Relaxed structures from a DFT study of these cases:
- a single Ru adatom on bare α-Al2O3(0001)
- a 2-atom Ru cluster on bare α-Al2O3(0001)
- a 3-atom Ru cluster on bare α-Al2O3(0001)
- a 4-atom Ru cluster on bare α-Al2O3(0001)
- a 5-atom Ru cluster on bare α-Al2O3(0001)
- a 6-atom Ru cluster on bare α-Al2O3(0001)

They can include metastable forms and reference structures, such as a clean host or a free molecule. Learned potentials proposed many of the starting structures, and made any amorphous part.

A slab (Al56O84Ru6, net moment 2 μB), relaxed in r2SCAN+rVV10 with the first 35 atoms held:
146
Lattice="12.5758 0 0 -6.2879 10.891 0 0 0 25.3" pbc="T T F"
Al 0.001 0 2
Al 8.085 1.556 2
Al 3.594 3.112 2
Al -0.897 4.668 2
Al 7.187 6.224 2
Al 2.696 7.78 2
Al -1.796 9.336 2
O 11.002 0.59 2.137
O 1.299 1.069 2.137
O 3.871 1.453 2.137
O 6.511 2.146 2.137
O 9.383 2.625 2.137
O -0.621 3.009 2.137
O 2.019 3.702 2.137
O 4.892 4.181 2.137
O 7.464 4.565 2.137
O -2.472 5.258 2.137
O 0.401 5.737 2.137
O 2.972 6.121 2.137
O 5.612 6.814 2.137
O -4.091 7.293 2.137
O -1.519 7.677 2.137
O 1.121 8.369 2.137
O 3.994 8.848 2.137
O 6.565 9.233 2.137
O -3.37 9.925 2.137
O -0.498 10.404 2.137
O 2.074 10.789 2.137
Al 5.39 1.038 3.002
Al 0.899 2.593 3.002
Al 8.984 4.149 3.002
Al 4.492 5.705 3.002
Al 0.001 7.261 3.002
Al -4.49 8.817 3.002
Al 3.594 10.373 3.002
Al 2.698 0.52 3.283
Al 10.78 2.075 3.28
Al 6.287 3.63 3.284
Al 1.797 5.184 3.285
Al -2.692 6.745 3.286
Al 5.391 8.297 3.276
Al 0.897 9.854 3.285
O 4.28 0.065 4.283
O 6.786 0.56 4.279
O 9.586 0.939 4.279
O -0.212 1.625 4.267
O 2.303 2.117 4.281
O 5.102 2.492 4.284
O 7.869 3.174 4.285
O 10.38 3.679 4.285
O 0.615 4.05 4.279
O 3.382 4.733 4.282
O 5.898 5.226 4.28
O 8.701 5.597 4.284
O -1.12 6.283 4.295
O 1.402 6.78 4.293
O 4.2 7.149 4.279
O 6.972 7.838 4.275
O -3.085 8.34 4.289
O -0.289 8.71 4.29
O 2.472 9.4 4.281
O 4.99 9.891 4.261
O -4.768 10.266 4.259
Al 0.009 0 5.113
Al 8.07 1.55 5.172
Al 3.592 3.113 5.184
Al -0.888 4.664 5.178
Al 7.195 6.225 5.165
Al 2.691 7.778 5.174
Al -1.794 9.345 5.191
Al 5.385 1.039 5.59
Al 0.916 2.596 5.614
Al 8.978 4.154 5.573
Al 4.484 5.689 5.572
Al -0.007 7.266 5.597
Al -4.465 8.816 5.605
Al 3.575 10.373 5.595
O 11.19 0.48 6.408
O 1.124 0.94 6.442
O -0.63 3.234 6.437
O 3.801 8.726 6.427
O 6.574 9.455 6.409
O 8.364 0.126 6.474
O 3.879 1.663 6.485
O 6.684 2.035 6.48
O 9.207 2.537 6.483
O 2.212 3.606 6.457
O 4.71 4.093 6.487
O 7.478 4.767 6.488
O 0.208 5.646 6.488
O 3.017 6.329 6.534
O 5.777 6.698 6.456
O 8.288 7.181 6.465
O -1.52 7.884 6.495
O 1.297 8.26 6.489
O -3.195 9.832 6.481
O -0.684 10.32 6.498
O -2.331 5.113 6.55
Al 10.805 2.055 7.331
Al 5.401 8.315 7.282
Al 2.682 0.536 7.478
Al 6.278 3.627 7.48
Al 1.79 5.17 7.499
Al -2.713 6.768 7.511
Al 0.908 9.863 7.5
Al 7.19 6.245 7.747
Al -6.282 10.889 7.653
Al 8.095 1.539 7.761
Al 3.553 3.102 7.772
Al -0.874 4.646 7.781
Al 2.697 7.823 7.774
Al -1.834 9.34 7.782
O 5.089 9.773 8.448
O -0.359 1.567 8.486
O 6.777 7.816 8.548
O 6.966 0.46 8.644
O 9.654 1.103 8.609
O 2.405 2.005 8.595
O 5.1 2.699 8.623
O 7.7 3.077 8.61
O 0.634 4.22 8.601
O 3.187 4.634 8.647
O 6.063 5.14 8.608
O 8.686 5.83 8.65
O -1.3 6.18 8.641
O 1.586 6.689 8.634
O -2.969 8.246 8.627
O -0.289 8.922 8.631
O 2.328 9.35 8.613
O -2.223 10.872 8.645
O -2.007 3.498 8.688
Al 8.99 4.168 8.653
Al 4.479 5.71 8.721
O 4.257 7.415 8.688
O -4.82 10.438 8.675
Al 5.38 1.04 8.764
Al -0.002 7.261 8.768
Al 0.909 2.631 9.24
Al -4.478 8.766 9.282
Al 3.583 10.351 9.259
Ru 5.527 8.679 10.209
Ru 10.935 1.738 10.327
Ru 0.72 0.074 10.653
Ru 0.221 2.092 11.626
Ru 4.741 10.514 11.584
Ru 7.259 8.929 11.739

A slab (Al56O84Ru6, net moment 8 μB), relaxed in r2SCAN+rVV10 with the first 35 atoms held:
146
Lattice="12.5758 0 0 -6.2879 10.891 0 0 0 25.3" pbc="T T F"
Al 0.001 0 2
Al 8.085 1.556 2
Al 3.594 3.112 2
Al -0.897 4.668 2
Al 7.187 6.224 2
Al 2.696 7.78 2
Al -1.796 9.336 2
O 11.002 0.59 2.137
O 1.299 1.069 2.137
O 3.871 1.453 2.137
O 6.511 2.146 2.137
O 9.383 2.625 2.137
O -0.621 3.009 2.137
O 2.019 3.702 2.137
O 4.892 4.181 2.137
O 7.464 4.565 2.137
O -2.472 5.258 2.137
O 0.401 5.737 2.137
O 2.972 6.121 2.137
O 5.612 6.814 2.137
O -4.091 7.293 2.137
O -1.519 7.677 2.137
O 1.121 8.369 2.137
O 3.994 8.848 2.137
O 6.565 9.233 2.137
O -3.37 9.925 2.137
O -0.498 10.404 2.137
O 2.074 10.789 2.137
Al 5.39 1.038 3.002
Al 0.899 2.593 3.002
Al 8.984 4.149 3.002
Al 4.492 5.705 3.002
Al 0.001 7.261 3.002
Al -4.49 8.817 3.002
Al 3.594 10.373 3.002
Al 2.694 0.518 3.287
Al 10.783 2.076 3.283
Al 6.289 3.628 3.278
Al 1.792 5.187 3.285
Al -2.691 6.741 3.285
Al 5.392 8.303 3.287
Al 0.898 9.852 3.278
O 4.266 0.064 4.282
O 6.783 0.558 4.258
O 9.603 0.931 4.26
O -0.212 1.62 4.284
O 2.293 2.113 4.277
O 5.091 2.5 4.282
O 7.872 3.182 4.263
O 10.39 3.674 4.282
O 0.612 4.048 4.283
O 3.38 4.729 4.283
O 5.891 5.241 4.288
O 8.707 5.604 4.275
O -1.105 6.288 4.28
O 1.415 6.781 4.291
O 4.208 7.154 4.289
O 6.955 7.829 4.307
O -3.097 8.335 4.292
O -0.29 8.704 4.278
O 2.48 9.396 4.274
O 4.998 9.895 4.289
O -4.785 10.263 4.291
Al 8.09 1.555 5.11
Al -0.002 0.009 5.193
Al 3.569 3.1 5.178
Al -0.894 4.672 5.186
Al 7.22 6.207 5.175
Al 2.703 7.796 5.182
Al -1.803 9.329 5.178
Al 4.481 5.707 5.528
Al 5.37 1.035 5.599
Al 0.89 2.594 5.594
Al 9.01 4.146 5.615
Al -0.006 7.247 5.584
Al -4.505 8.823 5.604
Al 3.614 10.378 5.612
O 8.358 0.117 6.41
O 6.699 2.044 6.4
O 9.209 2.495 6.437
O 7.463 4.79 6.433
O -0.696 10.28 6.425
O 11.179 0.501 6.481
O 1.113 0.983 6.499
O 3.875 1.689 6.478
O -0.614 3.221 6.489
O 2.19 3.587 6.475
O 4.72 4.12 6.492
O -2.278 5.162 6.46
O 0.222 5.646 6.488
O 3.018 6.311 6.518
O 8.273 7.194 6.487
O -1.493 7.883 6.514
O 1.297 8.254 6.465
O 3.792 8.751 6.473
O 6.559 9.438 6.502
O -3.201 9.818 6.494
O 5.69 6.632 6.622
Al 6.326 3.609 7.333
Al 0.894 9.865 7.312
Al 2.708 0.531 7.507
Al 10.765 2.096 7.478
Al 1.785 5.183 7.503
Al -2.697 6.728 7.5
Al 5.362 8.347 7.547
Al 8.086 1.544 7.641
Al 12.545 0.016 7.782
Al 3.598 3.103 7.775
Al -0.938 4.66 7.778
Al 7.223 6.202 7.803
Al 2.693 7.83 7.788
Al -1.791 9.378 7.778
Al 4.514 5.755 8.286
O 6.857 0.451 8.436
O 7.74 3.108 8.493
O 4.125 0.017 8.625
O 9.562 1.099 8.649
O -0.425 1.545 8.647
O 5.164 2.666 8.601
O 10.489 3.564 8.607
O 0.606 4.258 8.636
O 3.228 4.656 8.579
O 8.73 5.771 8.612
O 1.565 6.703 8.615
O 4.195 7.398 8.647
O 6.794 7.743 8.643
O -2.91 8.244 8.632
O 2.285 9.402 8.587
O 5.132 9.82 8.645
O -4.778 10.487 8.637
O 2.474 2.019 8.654
O 6.072 5.05 8.659
O -1.302 6.192 8.65
O -0.241 8.956 8.663
Al 0.89 2.6 8.782
Al -0.013 7.268 8.774
Al -4.491 8.827 8.785
Al 5.372 1.036 9.272
Al 8.991 4.184 9.262
Al 3.632 10.336 9.316
Ru 1.146 10.428 10.242
Ru 6.415 3.422 10.306
Ru 8.787 1.654 10.578
Ru 6.574 1.346 11.595
Ru 8.273 3.66 11.681
Ru 2.872 10.565 11.811

A slab (Al56O84Ru6, net moment 10 μB), relaxed in r2SCAN+rVV10 with the first 35 atoms held:
146
Lattice="12.5758 0 0 -6.2879 10.891 0 0 0 25.3" pbc="T T F"
Al 0.001 0 2
Al 8.085 1.556 2
Al 3.594 3.112 2
Al -0.897 4.668 2
Al 7.187 6.224 2
Al 2.696 7.78 2
Al -1.796 9.336 2
O 11.002 0.59 2.137
O 1.299 1.069 2.137
O 3.871 1.453 2.137
O 6.511 2.146 2.137
O 9.383 2.625 2.137
O -0.621 3.009 2.137
O 2.019 3.702 2.137
O 4.892 4.181 2.137
O 7.464 4.565 2.137
O -2.472 5.258 2.137
O 0.401 5.737 2.137
O 2.972 6.121 2.137
O 5.612 6.814 2.137
O -4.091 7.293 2.137
O -1.519 7.677 2.137
O 1.121 8.369 2.137
O 3.994 8.848 2.137
O 6.565 9.233 2.137
O -3.37 9.925 2.137
O -0.498 10.404 2.137
O 2.074 10.789 2.137
Al 5.39 1.038 3.002
Al 0.899 2.593 3.002
Al 8.984 4.149 3.002
Al 4.492 5.705 3.002
Al 0.001 7.261 3.002
Al -4.49 8.817 3.002
Al 3.594 10.373 3.002
Al 2.696 0.519 3.286
Al 10.779 2.074 3.287
Al 6.289 3.632 3.286
Al 1.797 5.184 3.278
Al -2.693 6.742 3.287
Al 5.393 8.299 3.278
Al 0.897 9.855 3.277
O 4.274 0.062 4.285
O 6.786 0.568 4.283
O 9.597 0.94 4.285
O -0.213 1.622 4.285
O 2.301 2.114 4.284
O 5.106 2.486 4.284
O 7.867 3.175 4.296
O 10.386 3.67 4.297
O 0.608 4.036 4.282
O 3.38 4.721 4.275
O 5.898 5.223 4.285
O 8.698 5.603 4.297
O -1.12 6.285 4.285
O 1.394 6.778 4.256
O 4.215 7.156 4.256
O 6.981 7.843 4.283
O -3.094 8.339 4.285
O -0.295 8.716 4.277
O 2.479 9.408 4.256
O 5.001 9.901 4.279
O -4.777 10.27 4.286
Al 2.697 7.78 5.102
Al 0.001 0.007 5.176
Al 8.083 1.559 5.183
Al 3.599 3.109 5.173
Al -0.898 4.665 5.185
Al 7.19 6.225 5.186
Al -1.803 9.331 5.174
Al 5.384 1.048 5.582
Al 0.894 2.583 5.583
Al 8.983 4.151 5.607
Al 4.51 5.691 5.6
Al -0.018 7.254 5.6
Al -4.482 8.816 5.584
Al 3.6 10.393 5.6
O 8.351 0.118 6.442
O 0.213 5.61 6.438
O 2.974 6.337 6.39
O 5.813 6.714 6.441
O 1.311 8.267 6.397
O 3.802 8.746 6.41
O 11.197 0.478 6.474
O 1.116 0.973 6.486
O 3.879 1.658 6.485
O 6.668 2.01 6.534
O 9.2 2.527 6.498
O -0.58 3.212 6.538
O 2.188 3.589 6.474
O 4.698 4.066 6.471
O 7.469 4.773 6.501
O -2.295 5.148 6.502
O 8.29 7.226 6.538
O -1.518 7.901 6.474
O 6.576 9.433 6.48
O -3.198 9.812 6.487
O -0.681 10.313 6.472
Al 1.814 5.207 7.322
Al 5.364 8.297 7.34
Al 0.905 9.834 7.317
Al 2.696 0.517 7.479
Al 10.774 2.055 7.513
Al 6.272 3.649 7.517
Al -2.67 6.745 7.519
Al 2.695 7.771 7.641
Al 8.112 1.53 7.784
Al 3.604 3.135 7.764
Al -0.884 4.707 7.79
Al 7.146 6.213 7.79
Al -1.778 9.312 7.766
Al 6.262 10.885 7.767
O 1.525 6.675 8.451
O 4.224 7.316 8.473
O 2.324 9.335 8.501
O 9.621 1.082 8.618
O 2.473 2.02 8.617
O 7.69 3.066 8.645
O -2.007 3.572 8.645
O 3.202 4.695 8.592
O 5.998 5.134 8.625
O 8.691 5.81 8.646
O -1.246 6.238 8.628
O -0.22 8.881 8.594
O 5.112 9.762 8.612
O -4.781 10.464 8.618
O -2.178 10.851 8.617
O 6.982 0.383 8.685
Al 5.401 1.04 8.748
O -0.399 1.512 8.655
Al 0.891 2.596 8.749
O 5.105 2.698 8.652
O 0.668 4.294 8.703
O 6.726 7.763 8.694
O -2.905 8.232 8.654
Al -4.491 8.804 8.733
Al 8.984 4.149 8.798
Al 4.491 5.722 9.272
Al 0.026 7.241 9.266
Al 3.584 10.391 9.284
Ru 1.228 9.432 10.249
Ru 1.983 5.602 10.307
Ru 4.869 8.253 10.329
Ru 3.784 6.643 11.639
Ru 1.335 7.453 11.552
Ru 3.172 9.316 11.641

A slab (Al56O84Ru6, net moment 6 μB), relaxed in r2SCAN+rVV10 with the first 35 atoms held:
146
Lattice="12.5758 0 0 -6.2879 10.891 0 0 0 25.3" pbc="T T F"
Al 0.001 0 2
Al 8.085 1.556 2
Al 3.594 3.112 2
Al -0.897 4.668 2
Al 7.187 6.224 2
Al 2.696 7.78 2
Al -1.796 9.336 2
O 11.002 0.59 2.137
O 1.299 1.069 2.137
O 3.871 1.453 2.137
O 6.511 2.146 2.137
O 9.383 2.625 2.137
O -0.621 3.009 2.137
O 2.019 3.702 2.137
O 4.892 4.181 2.137
O 7.464 4.565 2.137
O -2.472 5.258 2.137
O 0.401 5.737 2.137
O 2.972 6.121 2.137
O 5.612 6.814 2.137
O -4.091 7.293 2.137
O -1.519 7.677 2.137
O 1.121 8.369 2.137
O 3.994 8.848 2.137
O 6.565 9.233 2.137
O -3.37 9.925 2.137
O -0.498 10.404 2.137
O 2.074 10.789 2.137
Al 5.39 1.038 3.002
Al 0.899 2.593 3.002
Al 8.984 4.149 3.002
Al 4.492 5.705 3.002
Al 0.001 7.261 3.002
Al -4.49 8.817 3.002
Al 3.594 10.373 3.002
Al 2.693 0.52 3.277
Al 10.779 2.075 3.282
Al 6.293 3.634 3.285
Al 1.797 5.189 3.284
Al -2.697 6.742 3.286
Al 5.391 8.296 3.283
Al 0.902 9.851 3.287
O 4.289 0.06 4.287
O 6.79 0.559 4.292
O 9.594 0.935 4.282
O -0.212 1.627 4.261
O 2.313 2.119 4.28
O 5.104 2.49 4.28
O 7.865 3.161 4.298
O 10.38 3.676 4.284
O 0.615 4.051 4.283
O 3.38 4.736 4.274
O 5.897 5.225 4.28
O 8.695 5.592 4.28
O -1.118 6.294 4.291
O 1.397 6.792 4.286
O 4.204 7.153 4.278
O 6.972 7.836 4.279
O -3.092 8.333 4.279
O -0.294 8.732 4.308
O 2.476 9.398 4.284
O 4.99 9.894 4.265
O -4.771 10.267 4.262
Al 0.003 0 5.116
Al 8.096 1.54 5.197
Al 3.595 3.134 5.17
Al -0.9 4.674 5.18
Al 7.19 6.217 5.182
Al 2.699 7.78 5.181
Al -1.824 9.324 5.186
Al 5.4 1.047 5.529
Al 0.904 2.611 5.598
Al 8.979 4.154 5.588
Al 4.494 5.709 5.586
Al -0.001 7.272 5.601
Al -4.499 8.796 5.609
Al 3.596 10.36 5.613
O 11.199 0.494 6.434
O 1.112 0.967 6.415
O -0.625 3.228 6.447
O 6.555 9.449 6.426
O -3.18 9.82 6.44
O 8.386 0.117 6.485
O 3.908 1.637 6.484
O 6.657 2.006 6.522
O 9.202 2.523 6.492
O 2.222 3.584 6.466
O 4.712 4.09 6.469
O 7.478 4.761 6.49
O -2.309 5.132 6.514
O 0.213 5.645 6.481
O 2.984 6.323 6.484
O 5.79 6.695 6.473
O 8.303 7.172 6.46
O -1.512 7.911 6.498
O 1.29 8.27 6.493
O 3.816 8.731 6.461
O -0.695 10.418 6.61
Al 2.666 0.507 7.353
Al 10.792 2.072 7.374
Al 5.406 8.289 7.444
Al 6.303 3.637 7.503
Al 1.801 5.176 7.481
Al -2.718 6.764 7.511
Al 0.938 9.85 7.536
Al 6.294 10.877 7.648
Al 8.15 1.519 7.817
Al 3.603 3.123 7.755
Al -0.876 4.655 7.769
Al 7.198 6.255 7.774
Al 2.714 7.789 7.765
Al -1.854 9.323 7.818
Al 5.426 1.001 8.3
O -0.326 1.585 8.521
O -4.763 10.468 8.521
O 7.004 0.44 8.649
O 2.45 1.987 8.579
O 5.122 2.665 8.578
O 7.725 3.068 8.626
O 0.646 4.226 8.596
O 3.203 4.628 8.641
O 6.077 5.124 8.631
O 8.707 5.808 8.648
O -1.296 6.189 8.632
O 1.583 6.671 8.622
O 4.234 7.367 8.632
O 6.799 7.794 8.587
O -3.004 8.249 8.631
O -0.3 8.917 8.646
O 2.321 9.3 8.633
O 5.15 9.797 8.56
O 4.039 0.011 8.661
O 9.708 1.086 8.659
O -1.988 3.513 8.66
Al 9.009 4.153 8.751
Al 4.5 5.705 8.784
Al 0.007 7.26 8.78
Al 0.96 2.658 9.213
Al -4.547 8.84 9.222
Al 3.568 10.309 9.229
Ru 2.461 0.618 10.409
Ru 11.499 1.378 10.374
Ru 5.57 10.071 10.702
Ru -4.178 9.595 11.614
Ru 0.842 1.765 11.662
Ru -5.92 10.6 12.701

A slab (Al56O84Ru6, net moment 6 μB), relaxed in PBEsol with the first 35 atoms held:
146
Lattice="12.5758 0 0 -6.2879 10.891 0 0 0 25.3" pbc="T T F"
Al 0.001 0 2
Al 8.085 1.556 2
Al 3.594 3.112 2
Al -0.897 4.668 2
Al 7.187 6.224 2
Al 2.696 7.78 2
Al -1.796 9.336 2
O 11.002 0.59 2.137
O 1.299 1.069 2.137
O 3.871 1.453 2.137
O 6.511 2.146 2.137
O 9.383 2.625 2.137
O -0.621 3.009 2.137
O 2.019 3.702 2.137
O 4.892 4.181 2.137
O 7.464 4.565 2.137
O -2.472 5.258 2.137
O 0.401 5.737 2.137
O 2.972 6.121 2.137
O 5.612 6.814 2.137
O -4.091 7.293 2.137
O -1.519 7.677 2.137
O 1.121 8.369 2.137
O 3.994 8.848 2.137
O 6.565 9.233 2.137
O -3.37 9.925 2.137
O -0.498 10.404 2.137
O 2.074 10.789 2.137
Al 5.39 1.038 3.002
Al 0.899 2.593 3.002
Al 8.984 4.149 3.002
Al 4.492 5.705 3.002
Al 0.001 7.261 3.002
Al -4.49 8.817 3.002
Al 3.594 10.373 3.002
Al 2.693 0.519 3.297
Al 10.783 2.076 3.295
Al 6.289 3.629 3.29
Al 1.793 5.186 3.295
Al -2.692 6.74 3.297
Al 5.392 8.302 3.298
Al 0.899 9.853 3.288
O 4.266 0.066 4.291
O 6.783 0.555 4.269
O 9.607 0.932 4.269
O -0.213 1.621 4.293
O 2.291 2.112 4.285
O 5.095 2.499 4.289
O 7.873 3.184 4.275
O 10.389 3.671 4.293
O 0.612 4.048 4.292
O 3.376 4.731 4.291
O 5.889 5.238 4.295
O 8.707 5.605 4.285
O -1.108 6.292 4.292
O 1.411 6.78 4.295
O 4.211 7.154 4.294
O 6.958 7.833 4.316
O -3.093 8.331 4.306
O -0.29 8.704 4.288
O 2.479 9.397 4.283
O 4.999 9.894 4.299
O -4.78 10.263 4.301
Al 8.092 1.556 5.124
Al 0 0.01 5.206
Al 3.571 3.101 5.187
Al -0.896 4.67 5.199
Al 7.211 6.21 5.192
Al 2.704 7.79 5.185
Al -1.802 9.333 5.189
Al 5.371 1.039 5.611
Al 0.89 2.594 5.604
Al 9.01 4.148 5.632
Al 4.48 5.709 5.556
Al -0.006 7.244 5.591
Al -4.503 8.819 5.616
Al 3.62 10.375 5.623
O 8.367 0.122 6.423
O 6.703 2.042 6.418
O 7.461 4.792 6.447
O -0.694 10.278 6.443
O 11.177 0.501 6.502
O 1.112 0.985 6.518
O 3.871 1.686 6.489
O 9.209 2.495 6.467
O -0.612 3.218 6.508
O 2.187 3.587 6.495
O 4.712 4.11 6.498
O -2.276 5.167 6.476
O 0.221 5.647 6.506
O 3.002 6.317 6.52
O 8.283 7.196 6.515
O 1.287 8.253 6.478
O 3.794 8.742 6.483
O 6.56 9.435 6.52
O -3.199 9.813 6.511
O 5.707 6.638 6.625
O -1.469 7.884 6.565
Al 6.31 3.617 7.342
Al 0.909 9.873 7.304
Al 2.704 0.531 7.527
Al 10.764 2.093 7.514
Al 1.787 5.183 7.52
Al -2.698 6.722 7.536
Al 5.364 8.336 7.563
Al 8.09 1.547 7.679
Al 12.536 0.009 7.809
Al 3.6 3.099 7.794
Al -0.936 4.661 7.8
Al 7.224 6.187 7.831
Al 2.698 7.816 7.792
Al -1.792 9.383 7.806
Al 4.521 5.74 8.409
O 6.861 0.442 8.457
O 7.728 3.139 8.502
O 4.112 0.015 8.648
O 5.172 2.659 8.613
O 10.497 3.56 8.63
O 3.217 4.648 8.615
O 1.572 6.698 8.641
O 2.278 9.394 8.581
O 9.546 1.104 8.723
O -0.436 1.536 8.682
O 2.482 2.012 8.683
O 0.61 4.267 8.664
O 6.083 5.029 8.7
O 8.734 5.769 8.654
O -1.308 6.187 8.69
Al -0.014 7.274 8.74
O 4.194 7.399 8.683
O 6.783 7.73 8.676
O -2.897 8.239 8.669
O -0.229 8.989 8.744
O 5.123 9.808 8.67
O -4.781 10.49 8.664
Al 0.888 2.598 8.757
Al -4.493 8.82 8.764
Al 5.362 1.023 9.313
Al 9.015 4.181 9.324
Al 3.618 10.313 9.364
Ru 1.034 10.287 10.217
Ru 6.541 3.198 10.267
Ru 8.745 1.588 10.672
Ru 6.52 1.223 11.591
Ru 8.339 3.551 11.707
Ru 2.707 10.399 11.746

A slab (Al56O84Ru6, net moment 6 μB), relaxed in rev-vdW-DF2 with the first 35 atoms held:
146
Lattice="12.5758 0 0 -6.2879 10.891 0 0 0 25.3" pbc="T T F"
Al 0.001 0 2
Al 8.085 1.556 2
Al 3.594 3.112 2
Al -0.897 4.668 2
Al 7.187 6.224 2
Al 2.696 7.78 2
Al -1.796 9.336 2
O 11.002 0.59 2.137
O 1.299 1.069 2.137
O 3.871 1.453 2.137
O 6.511 2.146 2.137
O 9.383 2.625 2.137
O -0.621 3.009 2.137
O 2.019 3.702 2.137
O 4.892 4.181 2.137
O 7.464 4.565 2.137
O -2.472 5.258 2.137
O 0.401 5.737 2.137
O 2.972 6.121 2.137
O 5.612 6.814 2.137
O -4.091 7.293 2.137
O -1.519 7.677 2.137
O 1.121 8.369 2.137
O 3.994 8.848 2.137
O 6.565 9.233 2.137
O -3.37 9.925 2.137
O -0.498 10.404 2.137
O 2.074 10.789 2.137
Al 5.39 1.038 3.002
Al 0.899 2.593 3.002
Al 8.984 4.149 3.002
Al 4.492 5.705 3.002
Al 0.001 7.261 3.002
Al -4.49 8.817 3.002
Al 3.594 10.373 3.002
Al 2.694 0.519 3.305
Al 10.783 2.076 3.302
Al 6.288 3.632 3.299
Al 1.795 5.186 3.303
Al -2.694 6.74 3.305
Al 5.392 8.3 3.305
Al 0.898 9.852 3.296
O 4.268 0.064 4.3
O 6.786 0.553 4.281
O 9.606 0.933 4.281
O -0.213 1.62 4.302
O 2.295 2.114 4.298
O 5.098 2.495 4.296
O 7.871 3.182 4.288
O 10.387 3.67 4.303
O 0.613 4.048 4.303
O 3.374 4.733 4.303
O 5.889 5.232 4.302
O 8.701 5.606 4.299
O -1.112 6.29 4.303
O 1.405 6.779 4.299
O 4.211 7.156 4.302
O 6.965 7.841 4.313
O -3.089 8.333 4.311
O -0.29 8.706 4.298
O 2.479 9.396 4.295
O 5 9.895 4.309
O -4.777 10.268 4.308
Al 8.093 1.556 5.14
Al 0.005 0.009 5.214
Al 3.58 3.109 5.194
Al -0.897 4.668 5.208
Al 7.194 6.222 5.203
Al 2.7 7.78 5.187
Al -1.801 9.332 5.2
Al 5.37 1.036 5.623
Al 0.894 2.594 5.623
Al 9.003 4.153 5.645
Al 4.486 5.715 5.611
Al -0.01 7.244 5.612
Al -4.496 8.819 5.63
Al 3.621 10.371 5.636
O 8.371 0.12 6.449
O 6.699 2.037 6.447
O 11.174 0.501 6.523
O 1.115 0.982 6.535
O 3.87 1.677 6.51
O 9.207 2.5 6.495
O -0.614 3.215 6.524
O 2.193 3.594 6.519
O 4.71 4.09 6.509
O 7.454 4.786 6.476
O -2.278 5.165 6.498
O 0.221 5.642 6.523
O 2.979 6.326 6.524
O 8.3 7.199 6.529
O 1.287 8.256 6.493
O 3.801 8.735 6.503
O 6.565 9.438 6.527
O -3.195 9.817 6.525
O -0.688 10.278 6.467
O 5.765 6.677 6.576
O -1.481 7.886 6.573
Al 0.913 9.868 7.324
Al 6.299 3.616 7.36
Al 2.704 0.525 7.54
Al 10.768 2.093 7.531
Al 1.788 5.186 7.52
Al -2.699 6.727 7.546
Al 5.378 8.317 7.546
Al 8.09 1.548 7.709
Al 12.541 0.003 7.824
Al 3.601 3.098 7.803
Al -0.932 4.66 7.817
Al 7.214 6.197 7.829
Al 2.698 7.801 7.791
Al -1.792 9.373 7.823
O 6.866 0.437 8.503
O 7.718 3.137 8.548
O 5.167 2.661 8.65
O 2.285 9.38 8.604
O 4.113 0.006 8.672
O -0.43 1.531 8.711
O 2.481 2.013 8.707
O 10.5 3.56 8.658
O 0.612 4.261 8.69
O 3.205 4.631 8.677
O 6.078 5.051 8.748
O 8.724 5.771 8.67
O -1.3 6.189 8.716
O 1.579 6.695 8.679
O 4.196 7.39 8.715
O 6.783 7.728 8.705
O -2.9 8.24 8.703
O 5.13 9.791 8.677
O -4.78 10.481 8.692
O 9.543 1.098 8.761
Al 4.495 5.724 8.805
O -0.232 8.972 8.775
Al 0.889 2.595 8.852
Al -0.004 7.262 8.88
Al -4.493 8.815 8.859
Al 5.355 1.018 9.337
Al 9.017 4.187 9.342
Al 3.63 10.3 9.372
Ru 6.532 3.197 10.339
Ru 1.035 10.259 10.267
Ru 8.753 1.57 10.747
Ru 6.489 1.191 11.651
Ru 8.373 3.567 11.752
Ru 2.755 10.348 11.778
